Relaxed structures: Ir(111) on BaO-ended BaTiO3(001) (cubic perovskite structure)

The metal film is strained to fit the substrate, and the learned potential PET-MAD placed it. DFT then relaxed the substrate's upper half and the film's two nearest planes, with the rest of the film rigid.

The substrate's slab alone (15 Ba, 45 O and 15 Ti atoms), relaxed in r2SCAN+rVV10:
75
Lattice="3.9824 3.9824 0 -7.9648 11.9472 0 0 0 30.9094" pbc="T T F"
O -0.102 1.928 5.5
O -2.054 3.88 5.5
O 1.928 3.88 5.5
O -0.102 5.91 5.5
O -2.054 7.863 5.5
O -4.084 9.892 5.5
O -0.102 9.892 5.5
O -6.037 11.845 5.5
O -2.054 11.845 5.5
O -4.084 13.875 5.5
Ti 2.067 2.065 5.63
Ti -1.915 6.048 5.63
Ti 2.067 6.048 5.63
Ti -5.898 10.03 5.63
Ti -1.915 10.03 5.63
Ba 0.009 0.009 7.445
Ba 0.009 3.991 7.445
Ba -3.973 7.973 7.445
Ba 0.009 7.974 7.445
Ba -3.973 11.956 7.445
O 1.979 1.978 7.501
O -2.004 5.961 7.501
O 1.979 5.961 7.501
O -5.986 9.943 7.501
O -2.004 9.943 7.501
O 0 1.991 9.521
Ti 1.991 1.991 9.521
O -1.991 3.982 9.521
O 1.991 3.982 9.521
O -3.982 5.974 9.521
Ti -1.991 5.974 9.521
O 0 5.974 9.521
Ti 1.991 5.974 9.521
O -1.991 7.965 9.521
Ti -5.974 9.956 9.521
O -3.982 9.956 9.521
Ti -1.991 9.956 9.521
O -5.974 11.947 9.521
O -1.991 11.947 9.521
O -3.982 13.938 9.521
Ba 0.002 0.007 11.471
O 1.99 1.989 11.482
Ba 0.003 3.99 11.471
O -1.993 5.972 11.482
O 1.99 5.972 11.482
Ba -3.98 7.972 11.471
Ba 0.002 7.972 11.471
O -5.975 9.954 11.481
O -1.993 9.954 11.482
Ba -3.98 11.955 11.471
O -0.007 1.981 13.536
O -1.995 3.958 13.538
O 1.988 3.958 13.538
O -0.007 5.963 13.536
O -1.994 7.942 13.538
O -3.989 9.945 13.536
O -0.006 9.946 13.536
O -5.976 11.925 13.538
O -1.995 11.924 13.538
O -3.989 13.929 13.537
Ti 2.005 2.036 13.562
Ti -1.978 6.019 13.561
Ti 2.005 6.021 13.562
Ti -5.96 10.002 13.562
Ti -1.978 10.001 13.562
Ba 0.005 0.028 15.412
Ba 0.006 4.011 15.411
Ba -3.976 7.991 15.412
Ba 0.006 7.992 15.412
Ba -3.975 11.975 15.413
O -1.994 5.953 15.454
O 1.988 5.954 15.453
O -5.977 9.937 15.454
O -1.994 9.938 15.453
O -5.977 13.919 15.453

The substrate's slab alone (15 Ba, 45 O and 15 Ti atoms), relaxed in r2SCAN+rVV10:
75
Lattice="3.9824 3.9824 0 -7.9648 11.9472 0 0 0 30.9094" pbc="T T F"
O -0.102 1.928 5.5
O -2.054 3.88 5.5
O 1.928 3.88 5.5
O -0.102 5.91 5.5
O -2.054 7.863 5.5
O -4.084 9.892 5.5
O -0.102 9.892 5.5
O -6.037 11.845 5.5
O -2.054 11.845 5.5
O -4.084 13.875 5.5
Ti 2.067 2.065 5.63
Ti -1.915 6.048 5.63
Ti 2.067 6.048 5.63
Ti -5.898 10.03 5.63
Ti -1.915 10.03 5.63
Ba 0.009 0.009 7.445
Ba 0.009 3.991 7.445
Ba -3.973 7.973 7.445
Ba 0.009 7.974 7.445
Ba -3.973 11.956 7.445
O 1.979 1.978 7.501
O -2.004 5.961 7.501
O 1.979 5.961 7.501
O -5.986 9.943 7.501
O -2.004 9.943 7.501
O 0 1.991 9.521
Ti 1.991 1.991 9.521
O -1.991 3.982 9.521
O 1.991 3.982 9.521
O -3.982 5.974 9.521
Ti -1.991 5.974 9.521
O 0 5.974 9.521
Ti 1.991 5.974 9.521
O -1.991 7.965 9.521
Ti -5.974 9.956 9.521
O -3.982 9.956 9.521
Ti -1.991 9.956 9.521
O -5.974 11.947 9.521
O -1.991 11.947 9.521
O -3.982 13.938 9.521
O 1.986 1.994 11.475
Ba 0.004 3.977 11.461
O -1.996 5.977 11.475
O 1.986 5.977 11.475
Ba -3.979 7.959 11.461
Ba 0.004 7.959 11.461
O -5.978 9.959 11.475
O -1.996 9.959 11.475
Ba -7.961 11.941 11.461
Ba -3.979 11.941 11.461
O -0.019 1.999 13.515
O -2.001 4 13.516
O 1.982 4 13.516
Ti -1.963 5.941 13.539
Ti 2.02 5.941 13.539
O -0.019 5.981 13.515
O -2 7.982 13.516
Ti -5.945 9.923 13.539
Ti -1.963 9.923 13.539
O -4.001 9.963 13.516
O -0.019 9.963 13.515
O -5.983 11.964 13.516
O -2.001 11.964 13.516
Ti -5.945 13.905 13.539
O -4.001 13.946 13.515
O 1.98 2 15.428
Ba 0.012 3.967 15.395
O -2.002 5.983 15.428
O 1.98 5.983 15.428
Ba -3.971 7.949 15.395
Ba 0.012 7.95 15.395
O -5.985 9.965 15.428
O -2.002 9.965 15.428
Ba -7.953 11.932 15.395
Ba -3.971 11.932 15.395

The strained film alone (48 Ir atoms), relaxed in r2SCAN+rVV10:
48
Lattice="3.9824 3.9824 0 -7.9648 11.9472 0 0 0 30.9094" pbc="T T F"
Ir -0.604 1.659 17.785
Ir 1.387 3.65 17.785
Ir -1.268 4.314 17.785
Ir 0.723 6.305 17.785
Ir -1.932 6.969 17.785
Ir -4.587 7.633 17.785
Ir 0.059 8.96 17.785
Ir -2.596 9.624 17.785
Ir -5.251 10.287 17.785
Ir -3.259 12.279 17.785
Ir -5.914 12.942 17.785
Ir -3.923 14.934 17.785
Ir 0.518 0.543 19.935
Ir 2.51 2.534 19.935
Ir -0.145 3.198 19.935
Ir 1.846 5.189 19.935
Ir -0.809 5.853 19.935
Ir -3.464 6.517 19.935
Ir 1.182 7.844 19.935
Ir -1.473 8.508 19.935
Ir -4.128 9.172 19.935
Ir -2.136 11.163 19.935
Ir -4.791 11.827 19.935
Ir -2.8 13.818 19.935
Ir 0.971 2.078 22.096
Ir -1.683 2.742 22.096
Ir 2.963 4.07 22.096
Ir 0.308 4.733 22.096
Ir -2.347 5.397 22.096
Ir -0.356 7.388 22.096
Ir -3.011 8.052 22.096
Ir -5.666 8.716 22.096
Ir -1.02 10.043 22.096
Ir -3.675 10.707 22.096
Ir -6.33 11.371 22.096
Ir -4.338 13.362 22.096
Ir -0.577 1.636 24.309
Ir 1.414 3.627 24.309
Ir -1.241 4.291 24.309
Ir 0.75 6.282 24.309
Ir -1.905 6.946 24.309
Ir -4.56 7.609 24.309
Ir 0.087 8.937 24.309
Ir -2.568 9.601 24.309
Ir -5.223 10.264 24.309
Ir -3.232 12.255 24.309
Ir -5.887 12.919 24.309
Ir -3.896 14.911 24.309
